Relaxed structures: P63/mmc Ti2InN(0001) on Pm-3m Ba3SnO(100)

15 cells of Ti2InN(0001) on 4 of Ba3SnO(100), with [25-70] along [010]; the film is strained by +0.4% and −3.4% in the plane and +1.1% along its normal. The learned potential PET-MAD placed the film on the substrate, for up to three pairs of terminations. DFT then relaxed up to 6 Å on each side of the interface, with the rest of the substrate held and the rest of the film rigid, and the same atoms of each slab alone.

The interface (36 Ba, 30 In, 30 N, 12 O, 12 Sn and 60 Ti atoms), relaxed in r2SCAN+rVV10:
180
Lattice="10.8755 0 0 0 10.8755 0 0 0 43.2" pbc="T T F"
Ba 5.429 2.716 7.609
Ba 10.867 2.716 7.609
Ba 2.715 5.43 7.604
Ba 8.152 5.43 7.604
Ba 5.429 8.153 7.609
Ba 10.867 8.153 7.609
Ba 2.715 10.868 7.604
Ba 8.152 10.868 7.604
O 2.716 2.717 7.782
O 8.153 2.717 7.782
O 2.716 8.155 7.782
O 8.153 8.155 7.782
Sn 5.433 5.436 10.149
Sn 10.871 5.436 10.149
Sn 5.433 10.873 10.149
Sn 10.871 10.873 10.149
Ba 2.713 2.712 10.338
Ba 8.151 2.712 10.338
Ba 2.713 8.15 10.338
Ba 8.151 8.15 10.338
Ba 2.719 0 13.064
Ba 8.157 0 13.064
Ba 0 2.719 13.064
O 2.719 2.719 13.064
Ba 5.438 2.719 13.064
O 8.157 2.719 13.064
Ba 2.719 5.438 13.064
Ba 8.157 5.438 13.064
Ba 0 8.157 13.064
O 2.719 8.157 13.064
Ba 5.438 8.157 13.064
O 8.157 8.157 13.064
Sn 0 0 15.783
Sn 5.438 0 15.783
Ba 2.719 2.719 15.783
Ba 8.157 2.719 15.783
Sn 0 5.438 15.783
Sn 5.438 5.438 15.783
Ba 2.719 8.157 15.783
Ba 8.157 8.157 15.783
Ba 5.445 2.777 18.244
Ba 2.686 10.867 18.238
O 2.727 2.712 18.397
O 8.117 2.746 18.473
Ba 8.195 5.432 18.472
Ba 0.006 8.143 18.475
O 8.211 8.103 18.48
O 2.692 8.197 18.474
Ba 5.461 8.096 18.647
Ba 8.197 10.853 18.64
Ba 10.85 2.77 18.699
Ba 2.651 5.463 18.703
Ba 3.1 2.326 21.021
Ba 7.646 2.779 21.164
Ba 8.437 7.877 21.223
Ba 2.659 8.669 21.164
Sn 10.811 0.389 21.395
Sn 0.093 5.341 21.394
Sn 5.044 5.49 21.396
Sn 5.91 10.401 21.369
Ti 5.646 8.489 23.701
Ti 7.826 10.669 23.701
Ti 4.897 0.542 23.797
Ti 2.021 1.219 23.848
Ti 9.967 1.952 23.782
Ti 4.22 3.418 23.847
Ti 1.314 4.125 23.774
Ti 9.267 4.862 23.811
Ti 6.451 5.601 23.807
Ti 3.487 6.348 23.782
Ti 0.577 7.047 23.811
Ti 10.714 9.863 23.808
Ti 7.13 2.702 23.882
Ti 8.54 7.774 23.907
Ti 2.737 9.185 23.882
N 9.515 0.269 24.894
N 6.616 0.991 24.908
N 0.805 2.445 24.912
N 2.994 4.634 24.911
N 0.096 5.343 24.941
N 5.169 6.8 24.893
N 7.323 8.991 24.933
N 4.447 9.699 24.908
N 3.703 1.736 24.99
N 8.8 3.171 24.996
N 5.903 3.919 24.95
N 8.09 6.08 24.989
N 2.268 7.514 24.996
N 10.234 8.224 24.989
N 1.52 10.411 24.951
Ti 6.128 10.186 26.047
Ti 3.23 0.033 26.077
Ti 0.308 0.761 26.058
Ti 8.303 1.458 26.081
Ti 5.406 2.21 26.076
Ti 2.492 2.947 26.066
Ti 10.49 3.652 26.064
Ti 7.582 4.389 26.096
Ti 4.678 5.131 26.058
Ti 1.786 5.824 26.064
Ti 9.766 6.549 26.095
Ti 6.825 7.295 26.082
Ti 3.98 8.012 26.081
Ti 1.05 8.732 26.096
Ti 9.019 9.49 26.082
In 4.905 0.535 28.477
In 2.004 1.26 28.477
In 9.98 1.985 28.477
In 7.08 2.71 28.477
In 4.179 3.435 28.477
In 1.279 4.16 28.477
In 9.255 4.885 28.477
In 6.355 5.61 28.477
In 3.454 6.335 28.477
In 0.554 7.06 28.477
In 8.53 7.785 28.477
In 5.63 8.51 28.477
In 2.729 9.235 28.477
In 10.705 9.96 28.477
In 7.805 10.685 28.477
Ti 3.217 0.046 30.843
Ti 0.317 0.771 30.843
Ti 8.292 1.496 30.843
Ti 5.392 2.221 30.843
Ti 2.492 2.946 30.843
Ti 10.467 3.671 30.843
Ti 7.567 4.396 30.843
Ti 4.667 5.121 30.843
Ti 1.767 5.846 30.843
Ti 9.742 6.571 30.843
Ti 6.842 7.296 30.843
Ti 3.942 8.021 30.843
Ti 1.042 8.746 30.843
Ti 9.017 9.471 30.843
Ti 6.117 10.196 30.843
N 9.506 0.282 31.974
N 6.606 1.008 31.974
N 3.705 1.732 31.974
N 0.805 2.458 31.974
N 8.781 3.183 31.974
N 5.881 3.908 31.974
N 2.981 4.633 31.974
N 0.08 5.358 31.974
N 8.056 6.083 31.974
N 5.156 6.808 31.974
N 2.256 7.533 31.974
N 10.231 8.258 31.974
N 7.331 8.983 31.974
N 4.431 9.708 31.974
N 1.53 10.433 31.974
Ti 4.918 0.519 33.101
Ti 2.018 1.244 33.101
Ti 9.994 1.969 33.101
Ti 7.093 2.694 33.101
Ti 4.193 3.419 33.101
Ti 1.293 4.144 33.101
Ti 9.269 4.869 33.101
Ti 6.369 5.594 33.101
Ti 3.468 6.319 33.101
Ti 0.568 7.044 33.101
Ti 8.544 7.769 33.101
Ti 5.643 8.494 33.101
Ti 2.743 9.219 33.101
Ti 10.719 9.944 33.101
Ti 7.819 10.669 33.101
In 3.234 0.037 35.577
In 0.334 0.762 35.577
In 8.309 1.487 35.577
In 5.409 2.212 35.577
In 2.509 2.937 35.577
In 10.484 3.662 35.577
In 7.584 4.387 35.577
In 4.684 5.112 35.577
In 1.784 5.837 35.577
In 9.759 6.562 35.577
In 6.859 7.287 35.577
In 3.959 8.012 35.577
In 1.059 8.737 35.577
In 9.034 9.462 35.577
In 6.134 10.187 35.577

The strained slab of P63/mmc Ti2InN(0001) alone (30 In, 30 N and 60 Ti atoms), relaxed in r2SCAN+rVV10:
120
Lattice="10.8755 0 0 0 10.8755 0 0 0 25.6" pbc="T T F"
Ti 4.94 0.499 6.916
Ti 2.04 1.224 6.916
Ti 10.015 1.949 6.916
Ti 7.115 2.674 6.916
Ti 4.215 3.399 6.916
Ti 1.315 4.124 6.916
Ti 9.29 4.849 6.916
Ti 6.39 5.574 6.916
Ti 3.49 6.299 6.916
Ti 0.59 7.024 6.916
Ti 8.565 7.749 6.916
Ti 5.665 8.474 6.916
Ti 2.765 9.199 6.916
Ti 10.74 9.924 6.916
Ti 7.84 10.649 6.916
N 9.531 0.258 8.032
N 6.631 0.983 8.032
N 3.731 1.708 8.031
N 0.831 2.433 8.032
N 8.806 3.158 8.032
N 5.906 3.883 8.032
N 3.006 4.608 8.032
N 0.106 5.333 8.032
N 8.081 6.058 8.032
N 5.181 6.783 8.032
N 2.281 7.508 8.031
N 10.256 8.233 8.032
N 7.356 8.958 8.031
N 4.456 9.683 8.031
N 1.556 10.409 8.031
Ti 3.245 0.019 9.156
Ti 0.345 0.744 9.156
Ti 8.321 1.469 9.156
Ti 5.42 2.194 9.156
Ti 2.52 2.919 9.156
Ti 10.496 3.644 9.156
Ti 7.595 4.369 9.156
Ti 4.695 5.094 9.156
Ti 1.795 5.819 9.156
Ti 9.77 6.544 9.156
Ti 6.87 7.269 9.156
Ti 3.97 7.995 9.156
Ti 1.07 8.719 9.156
Ti 9.046 9.444 9.156
Ti 6.145 10.169 9.156
In 4.925 0.515 11.555
In 2.025 1.24 11.555
In 10 1.965 11.555
In 7.1 2.69 11.555
In 4.2 3.415 11.555
In 1.3 4.14 11.555
In 9.275 4.865 11.555
In 6.375 5.59 11.555
In 3.475 6.315 11.555
In 0.575 7.04 11.555
In 8.55 7.765 11.555
In 5.65 8.491 11.555
In 2.75 9.216 11.555
In 10.725 9.941 11.555
In 7.825 10.666 11.555
Ti 3.238 0.026 13.922
Ti 0.338 0.751 13.922
Ti 8.313 1.476 13.922
Ti 5.413 2.201 13.922
Ti 2.513 2.926 13.922
Ti 10.488 3.651 13.922
Ti 7.588 4.376 13.922
Ti 4.688 5.101 13.922
Ti 1.788 5.826 13.922
Ti 9.763 6.551 13.922
Ti 6.863 7.276 13.922
Ti 3.963 8.002 13.922
Ti 1.063 8.727 13.922
Ti 9.038 9.452 13.922
Ti 6.138 10.177 13.922
N 9.526 0.263 15.052
N 6.626 0.988 15.052
N 3.726 1.713 15.052
N 0.826 2.438 15.052
N 8.801 3.163 15.052
N 5.901 3.888 15.052
N 3.001 4.613 15.052
N 0.101 5.338 15.052
N 8.076 6.063 15.052
N 5.176 6.788 15.052
N 2.276 7.513 15.052
N 10.251 8.238 15.052
N 7.351 8.963 15.052
N 4.451 9.688 15.052
N 1.551 10.414 15.052
Ti 4.939 0.499 16.179
Ti 2.039 1.224 16.179
Ti 10.014 1.949 16.179
Ti 7.114 2.674 16.179
Ti 4.214 3.399 16.179
Ti 1.314 4.125 16.179
Ti 9.289 4.85 16.179
Ti 6.389 5.575 16.179
Ti 3.489 6.3 16.179
Ti 0.589 7.025 16.179
Ti 8.564 7.75 16.179
Ti 5.664 8.475 16.179
Ti 2.764 9.2 16.179
Ti 10.739 9.925 16.179
Ti 7.839 10.65 16.179
In 3.255 0.017 18.655
In 0.354 0.742 18.655
In 8.33 1.467 18.655
In 5.43 2.192 18.655
In 2.53 2.917 18.655
In 10.505 3.642 18.655
In 7.605 4.367 18.655
In 4.705 5.093 18.655
In 1.805 5.818 18.655
In 9.78 6.543 18.655
In 6.88 7.268 18.655
In 3.98 7.993 18.655
In 1.079 8.718 18.655
In 9.055 9.443 18.655
In 6.155 10.168 18.655

The interface (36 Ba, 30 In, 30 N, 12 O, 12 Sn and 60 Ti atoms), relaxed in r2SCAN+rVV10:
180
Lattice="10.8755 0 0 0 10.8755 0 0 0 43.2" pbc="T T F"
Ba 2.71 2.722 7.047
Ba 8.148 2.722 7.047
Ba 2.71 8.16 7.047
Ba 8.148 8.16 7.047
Sn 5.427 0.01 7.521
Sn 10.865 0.01 7.521
Sn 5.427 5.447 7.521
Sn 10.865 5.447 7.521
O 2.702 2.726 9.787
O 8.14 2.726 9.787
O 2.702 8.164 9.787
O 8.14 8.164 9.787
Ba 2.711 0.006 9.94
Ba 8.148 0.006 9.94
Ba 5.436 2.728 9.94
Ba 10.874 2.728 9.94
Ba 2.711 5.444 9.94
Ba 8.148 5.444 9.94
Ba 5.436 8.166 9.94
Ba 10.874 8.166 9.94
Sn 0 0 12.644
Sn 5.438 0 12.644
Ba 2.719 2.719 12.644
Ba 8.157 2.719 12.644
Sn 0 5.438 12.644
Sn 5.438 5.438 12.644
Ba 2.719 8.157 12.644
Ba 8.157 8.157 12.644
Ba 2.719 0 15.363
Ba 8.157 0 15.363
Ba 0 2.719 15.363
O 2.719 2.719 15.363
Ba 5.438 2.719 15.363
O 8.157 2.719 15.363
Ba 2.719 5.438 15.363
Ba 8.157 5.438 15.363
Ba 0 8.157 15.363
O 2.719 8.157 15.363
Ba 5.438 8.157 15.363
O 8.157 8.157 15.363
Sn 10.873 0.006 18.137
Ba 8.154 2.696 18.129
Sn 0.006 5.432 18.134
Sn 5.428 5.427 18.131
Ba 8.161 8.145 18.123
Sn 5.443 10.853 18.143
Ba 2.72 2.708 18.157
Ba 2.718 8.151 18.154
O 8.075 8.172 20.547
O 2.813 2.709 20.592
O 8.237 2.751 20.556
O 2.621 8.157 20.591
Ba 0.013 2.703 21.011
Ba 5.441 2.711 21.011
Ba 2.74 5.43 21.032
Ba 8.147 5.401 20.956
Ba 10.859 8.115 20.997
Ba 5.447 8.152 21
Ba 2.704 10.854 21.036
Ba 8.173 10.85 20.975
Ti 1.278 0.294 24.411
Ti 9.259 1.011 24.419
Ti 6.347 1.735 24.417
Ti 3.436 2.474 24.371
Ti 0.545 3.188 24.434
Ti 8.528 3.912 24.398
Ti 5.62 4.644 24.392
Ti 2.734 5.368 24.44
Ti 10.705 6.093 24.391
Ti 7.804 6.823 24.408
Ti 4.91 7.536 24.433
Ti 2.012 8.269 24.37
Ti 9.984 8.994 24.424
Ti 7.079 9.723 24.42
Ti 4.183 10.445 24.409
N 5.868 0.053 25.523
N 2.967 0.781 25.518
N 0.067 1.501 25.536
N 8.041 2.228 25.514
N 5.133 2.952 25.511
N 2.244 3.674 25.525
N 10.212 4.404 25.519
N 7.321 5.129 25.51
N 4.42 5.85 25.533
N 1.519 6.585 25.517
N 9.497 7.302 25.522
N 6.598 8.029 25.533
N 3.691 8.753 25.517
N 0.801 9.47 25.515
N 8.769 10.202 25.537
Ti 4.649 1.27 26.642
Ti 1.76 1.99 26.649
Ti 6.829 3.442 26.642
Ti 3.933 4.158 26.648
Ti 9.006 5.615 26.642
Ti 6.109 6.335 26.649
Ti 3.203 7.072 26.65
Ti 0.312 7.788 26.644
Ti 2.48 9.961 26.645
Ti 7.555 0.544 26.655
Ti 9.722 2.716 26.653
Ti 1.025 4.893 26.651
Ti 8.283 8.513 26.652
Ti 5.38 9.243 26.654
Ti 10.46 10.689 26.653
In 1.26 0.31 29.049
In 9.236 1.035 29.049
In 6.336 1.76 29.049
In 3.436 2.485 29.049
In 0.535 3.21 29.049
In 8.511 3.935 29.049
In 5.611 4.66 29.049
In 2.711 5.385 29.049
In 10.686 6.11 29.049
In 7.786 6.835 29.049
In 4.886 7.56 29.049
In 1.985 8.285 29.049
In 9.961 9.01 29.049
In 7.061 9.736 29.049
In 4.161 10.46 29.049
Ti 7.548 0.546 31.416
Ti 4.648 1.271 31.416
Ti 1.748 1.996 31.416
Ti 9.723 2.721 31.416
Ti 6.823 3.446 31.416
Ti 3.923 4.171 31.416
Ti 1.023 4.896 31.416
Ti 8.998 5.621 31.416
Ti 6.098 6.346 31.416
Ti 3.198 7.071 31.416
Ti 0.298 7.796 31.416
Ti 8.273 8.521 31.416
Ti 5.373 9.246 31.416
Ti 2.473 9.972 31.416
Ti 10.448 10.697 31.416
N 5.862 0.058 32.546
N 2.961 0.783 32.546
N 0.061 1.508 32.546
N 8.037 2.233 32.546
N 5.137 2.958 32.546
N 2.236 3.683 32.546
N 10.212 4.408 32.546
N 7.312 5.133 32.546
N 4.412 5.858 32.546
N 1.512 6.583 32.546
N 9.487 7.308 32.546
N 6.587 8.033 32.546
N 3.687 8.758 32.546
N 0.786 9.483 32.546
N 8.762 10.208 32.546
Ti 1.274 0.294 33.673
Ti 9.25 1.019 33.673
Ti 6.349 1.744 33.673
Ti 3.449 2.469 33.673
Ti 0.549 3.194 33.673
Ti 8.525 3.919 33.673
Ti 5.624 4.644 33.673
Ti 2.724 5.369 33.673
Ti 10.7 6.095 33.673
Ti 7.8 6.819 33.673
Ti 4.899 7.545 33.673
Ti 1.999 8.27 33.673
Ti 9.975 8.995 33.673
Ti 7.075 9.72 33.673
Ti 4.174 10.445 33.673
In 7.565 0.537 36.149
In 4.665 1.262 36.149
In 1.765 1.987 36.149
In 9.74 2.712 36.149
In 6.84 3.437 36.149
In 3.94 4.162 36.149
In 1.04 4.887 36.149
In 9.015 5.612 36.149
In 6.115 6.337 36.149
In 3.215 7.062 36.149
In 0.315 7.787 36.149
In 8.29 8.512 36.149
In 5.39 9.238 36.149
In 2.49 9.963 36.149
In 10.465 10.688 36.149

The interface (36 Ba, 30 In, 30 N, 12 O, 12 Sn and 60 Ti atoms), relaxed in r2SCAN+rVV10:
180
Lattice="10.8755 0 0 0 10.8755 0 0 0 43.2" pbc="T T F"
Ba 2.71 2.722 7.161
Ba 8.148 2.722 7.161
Ba 2.71 8.16 7.161
Ba 8.148 8.16 7.161
Sn 5.427 0.01 7.635
Sn 10.865 0.01 7.635
Sn 5.427 5.447 7.635
Sn 10.865 5.447 7.635
O 2.702 2.726 9.901
O 8.14 2.726 9.901
O 2.702 8.164 9.901
O 8.14 8.164 9.901
Ba 2.711 0.006 10.054
Ba 8.148 0.006 10.054
Ba 5.436 2.728 10.054
Ba 10.874 2.728 10.054
Ba 2.711 5.444 10.054
Ba 8.148 5.444 10.054
Ba 5.436 8.166 10.054
Ba 10.874 8.166 10.054
Sn 0 0 12.758
Sn 5.438 0 12.758
Ba 2.719 2.719 12.758
Ba 8.157 2.719 12.758
Sn 0 5.438 12.758
Sn 5.438 5.438 12.758
Ba 2.719 8.157 12.758
Ba 8.157 8.157 12.758
Ba 2.719 0 15.477
Ba 8.157 0 15.477
Ba 0 2.719 15.477
O 2.719 2.719 15.477
Ba 5.438 2.719 15.477
O 8.157 2.719 15.477
Ba 2.719 5.438 15.477
Ba 8.157 5.438 15.477
Ba 0 8.157 15.477
O 2.719 8.157 15.477
Ba 5.438 8.157 15.477
O 8.157 8.157 15.477
Sn 10.869 0.002 18.244
Ba 8.16 2.706 18.216
Ba 2.716 2.772 18.219
Sn 0 5.435 18.25
Sn 5.444 5.429 18.234
Ba 2.778 8.092 18.225
Ba 8.104 8.168 18.22
Sn 5.434 10.871 18.248
O 2.698 2.717 20.671
O 8.147 2.709 20.664
O 2.719 8.141 20.678
O 8.146 8.164 20.674
Ba 0.003 8.177 20.923
Ba 2.68 10.851 20.927
Ba 0.003 2.682 21.043
Ba 5.414 2.683 21.015
Ba 8.19 5.429 20.992
Ba 8.172 0.029 21.055
Ba 2.713 5.413 21.124
Ba 5.471 8.168 21.106
In 5.718 5.27 23.715
In 4.365 0.195 24.077
In 10.822 6.661 24.178
In 1.417 0.933 24.314
In 9.392 1.621 24.344
In 10.088 9.606 24.264
In 6.495 2.4 24.445
In 3.589 3.129 24.399
In 0.692 3.84 24.367
In 8.611 4.516 24.442
In 7.88 7.414 24.38
In 2.103 8.915 24.364
In 7.172 10.321 24.411
In 2.859 6.043 24.533
In 4.971 8.165 24.535
Ti 10.604 0.405 26.807
Ti 7.709 1.129 26.827
Ti 4.799 1.844 26.805
Ti 1.902 2.583 26.825
Ti 9.885 3.306 26.822
Ti 6.968 4.044 26.828
Ti 4.102 4.773 26.822
Ti 1.16 5.491 26.833
Ti 9.163 6.212 26.808
Ti 6.24 6.91 26.818
Ti 0.445 8.374 26.796
Ti 8.434 9.109 26.818
Ti 5.516 9.855 26.834
Ti 2.641 10.567 26.796
Ti 3.336 7.676 26.883
N 2.402 4.275 27.947
N 6.737 8.612 27.943
N 0.947 10.067 27.935
N 6.021 0.649 27.964
N 3.118 1.372 27.955
N 0.221 2.088 27.954
N 8.189 2.824 27.952
N 5.291 3.532 27.961
N 10.363 4.992 27.962
N 7.478 5.721 27.962
N 4.562 6.451 27.976
N 1.656 7.172 27.975
N 9.641 7.893 27.956
N 3.839 9.355 27.977
N 8.923 10.79 27.954
Ti 4.329 0.163 29.099
Ti 1.43 0.876 29.088
Ti 9.41 1.603 29.093
Ti 6.508 2.326 29.091
Ti 3.608 3.058 29.088
Ti 0.709 3.776 29.097
Ti 8.686 4.503 29.091
Ti 5.781 5.231 29.101
Ti 2.877 5.949 29.103
Ti 10.85 6.682 29.098
Ti 7.954 7.405 29.087
Ti 5.064 8.134 29.102
Ti 2.144 8.868 29.097
Ti 10.136 9.581 29.088
Ti 7.237 10.302 29.095
In 10.634 0.379 31.489
In 7.734 1.104 31.489
In 4.834 1.829 31.489
In 1.933 2.554 31.489
In 9.909 3.279 31.489
In 7.009 4.004 31.489
In 4.109 4.729 31.489
In 1.208 5.454 31.489
In 9.184 6.179 31.489
In 6.284 6.904 31.489
In 3.384 7.629 31.489
In 0.483 8.354 31.489
In 8.459 9.079 31.489
In 5.559 9.804 31.489
In 2.659 10.529 31.489
Ti 4.343 0.14 33.862
Ti 1.443 0.865 33.862
Ti 9.418 1.59 33.862
Ti 6.518 2.315 33.862
Ti 3.618 3.041 33.862
Ti 0.718 3.765 33.862
Ti 8.693 4.491 33.862
Ti 5.793 5.216 33.862
Ti 2.893 5.941 33.862
Ti 10.868 6.666 33.862
Ti 7.968 7.391 33.862
Ti 5.068 8.116 33.862
Ti 2.168 8.841 33.862
Ti 10.143 9.566 33.862
Ti 7.243 10.291 33.862
N 6.031 0.628 34.977
N 3.131 1.353 34.977
N 0.231 2.078 34.977
N 8.206 2.803 34.977
N 5.306 3.528 34.977
N 2.406 4.253 34.977
N 10.381 4.978 34.977
N 7.481 5.703 34.977
N 4.581 6.428 34.977
N 1.681 7.153 34.977
N 9.656 7.878 34.977
N 6.756 8.603 34.977
N 3.856 9.328 34.977
N 0.956 10.053 34.977
N 8.931 10.778 34.977
Ti 10.621 0.384 36.103
Ti 7.721 1.109 36.103
Ti 4.821 1.834 36.103
Ti 1.921 2.559 36.103
Ti 9.896 3.284 36.103
Ti 6.996 4.009 36.103
Ti 4.096 4.734 36.103
Ti 1.196 5.459 36.103
Ti 9.171 6.184 36.103
Ti 6.271 6.909 36.103
Ti 3.371 7.634 36.103
Ti 0.471 8.36 36.103
Ti 8.446 9.084 36.103
Ti 5.546 9.809 36.103
Ti 2.646 10.535 36.103

The strained slab of P63/mmc Ti2InN(0001) alone (30 In, 30 N and 60 Ti atoms), relaxed in r2SCAN+rVV10:
120
Lattice="10.8755 0 0 0 10.8755 0 0 0 25.6" pbc="T T F"
In 4.291 0.193 6.914
In 1.391 0.918 6.914
In 9.366 1.643 6.914
In 6.466 2.368 6.914
In 3.566 3.093 6.914
In 0.665 3.818 6.914
In 8.641 4.543 6.913
In 5.741 5.268 6.914
In 2.841 5.993 6.913
In 10.816 6.718 6.914
In 7.916 7.443 6.913
In 5.016 8.168 6.913
In 2.116 8.893 6.914
In 10.091 9.618 6.914
In 7.191 10.343 6.914
Ti 10.58 0.429 9.365
Ti 7.679 1.154 9.365
Ti 4.779 1.879 9.365
Ti 1.879 2.604 9.365
Ti 9.854 3.329 9.365
Ti 6.954 4.054 9.365
Ti 4.054 4.779 9.365
Ti 1.154 5.504 9.365
Ti 9.13 6.229 9.365
Ti 6.229 6.955 9.365
Ti 3.329 7.68 9.365
Ti 0.429 8.405 9.365
Ti 8.405 9.13 9.365
Ti 5.504 9.855 9.365
Ti 2.604 10.58 9.365
N 5.996 0.663 10.516
N 3.096 1.388 10.516
N 0.196 2.113 10.516
N 8.171 2.838 10.516
N 5.271 3.563 10.516
N 2.371 4.288 10.516
N 10.346 5.013 10.516
N 7.446 5.738 10.516
N 4.546 6.463 10.516
N 1.646 7.188 10.516
N 9.621 7.913 10.516
N 6.721 8.638 10.516
N 3.821 9.363 10.516
N 0.921 10.088 10.516
N 8.896 10.813 10.516
Ti 4.31 0.174 11.647
Ti 1.41 0.899 11.647
Ti 9.385 1.624 11.647
Ti 6.485 2.349 11.647
Ti 3.585 3.074 11.647
Ti 0.685 3.799 11.647
Ti 8.66 4.524 11.647
Ti 5.76 5.249 11.647
Ti 2.86 5.974 11.647
Ti 10.835 6.699 11.647
Ti 7.935 7.424 11.647
Ti 5.035 8.149 11.647
Ti 2.135 8.874 11.647
Ti 10.11 9.599 11.647
Ti 7.21 10.324 11.647
In 10.611 0.399 14.041
In 7.711 1.124 14.041
In 4.811 1.849 14.041
In 1.911 2.574 14.041
In 9.886 3.299 14.041
In 6.986 4.024 14.041
In 4.086 4.749 14.041
In 1.186 5.474 14.041
In 9.161 6.199 14.041
In 6.261 6.924 14.041
In 3.361 7.649 14.041
In 0.461 8.374 14.041
In 8.436 9.099 14.041
In 5.536 9.824 14.041
In 2.636 10.549 14.041
Ti 4.32 0.161 16.414
Ti 1.42 0.886 16.414
Ti 9.395 1.611 16.414
Ti 6.495 2.336 16.414
Ti 3.595 3.061 16.414
Ti 0.695 3.786 16.414
Ti 8.67 4.511 16.414
Ti 5.77 5.236 16.414
Ti 2.87 5.961 16.414
Ti 10.845 6.686 16.414
Ti 7.945 7.411 16.414
Ti 5.045 8.136 16.414
Ti 2.145 8.861 16.414
Ti 10.12 9.586 16.414
Ti 7.22 10.311 16.414
N 6.008 0.648 17.529
N 3.108 1.373 17.529
N 0.208 2.098 17.529
N 8.183 2.823 17.529
N 5.283 3.548 17.529
N 2.383 4.273 17.529
N 10.358 4.998 17.529
N 7.458 5.723 17.529
N 4.558 6.448 17.529
N 1.658 7.173 17.529
N 9.633 7.898 17.529
N 6.733 8.623 17.529
N 3.833 9.348 17.529
N 0.933 10.073 17.529
N 8.908 10.798 17.529
Ti 10.598 0.404 18.655
Ti 7.698 1.129 18.655
Ti 4.798 1.854 18.655
Ti 1.898 2.579 18.655
Ti 9.873 3.304 18.655
Ti 6.973 4.029 18.655
Ti 4.073 4.755 18.655
Ti 1.173 5.479 18.655
Ti 9.148 6.205 18.655
Ti 6.248 6.93 18.655
Ti 3.348 7.655 18.655
Ti 0.448 8.38 18.655
Ti 8.423 9.105 18.655
Ti 5.523 9.83 18.655
Ti 2.623 10.555 18.655
